Relaxed structures from a DFT study of the aqueous cleavage of the Si-O bond of Si(OH)3-OSiH3 (a cluster model of SiO2) by OH⁻; 3 further explicit waters

They can include metastable forms and fragments. Learned potentials proposed many of the starting structures.

The reactants' complex (13 H, 8 O and 2 Si atoms, charge -1, singlet), relaxed in B3LYP-D4 in a continuum of water:
23
pbc="F F F"
O 1.582 -1.535 -1.454
Si 0.991 -0.153 -0.776
O -0.549 0.132 -1.06
O 2.027 0.998 -1.339
O 1.239 -0.276 0.871
Si 0.327 -0.13 2.229
O -2.17 -1.847 -0.557
O -0.128 -3.622 -0.903
O -1.41 2.502 -0.402
O 1.113 3.504 -0.659
H 1.038 -2.342 -1.281
H -1.573 -1.045 -0.732
H 1.778 1.927 -1.112
H -0.75 -1.152 2.264
H 1.216 -0.326 3.4
H -0.296 1.215 2.314
H -2.421 -1.774 0.377
H -0.928 -3.062 -0.723
H 0.087 -4.034 -0.052
H -1.116 1.56 -0.641
H -1.666 2.455 0.532
H 1.442 3.767 0.214
H 0.168 3.237 -0.509

The products' complex (13 H, 8 O and 2 Si atoms, charge -1, singlet), relaxed in B3LYP-D4 in a continuum of water:
23
pbc="F F F"
O -1.999 -0.796 0.159
Si -1.816 0.171 1.461
O -3.203 0.226 2.334
O -0.717 -0.433 2.513
O 0.197 -0.942 -1.191
Si 0.489 -1.851 -2.492
O -1.45 1.703 0.994
O 2.546 1.595 0.841
O 0.461 1.625 -0.94
O 1.522 -1.027 1.13
H -1.173 -0.904 -0.427
H -3.97 0.666 1.94
H 0.151 -0.694 2.096
H 1.64 -2.784 -2.291
H 0.82 -1.03 -3.698
H -0.682 -2.701 -2.869
H -0.79 1.788 0.26
H 1.834 1.735 0.17
H 2.288 2.145 1.596
H 0.386 0.636 -1.155
H 0.389 2.102 -1.78
H 1.089 -1.071 0.231
H 1.985 -0.16 1.12

An intermediate (13 H, 8 O and 2 Si atoms, charge -1, singlet), relaxed in B3LYP-D4 in a continuum of water:
23
pbc="F F F"
O 0.255 -1.235 0.309
Si -0.134 -0.314 -1.066
O -0.307 1.375 -0.941
O -0.382 -1.028 -2.579
O 1.595 -0.111 -1.39
Si 2.944 -0.908 -0.96
O -1.847 -0.533 -0.682
O 1.083 0.467 2.416
O -1.035 2.18 1.626
O -2.845 0.059 1.736
H -0.522 -1.621 0.739
H 0.532 1.822 -1.126
H 0.428 -1.045 -3.107
H 2.835 -2.379 -1.178
H 4.071 -0.415 -1.799
H 3.322 -0.691 0.462
H -2.44 -0.186 -1.362
H 0.911 -0.187 1.706
H 0.384 1.14 2.262
H -0.791 1.989 0.691
H -1.754 1.529 1.796
H -2.52 -0.18 0.822
H -3.783 0.273 1.623
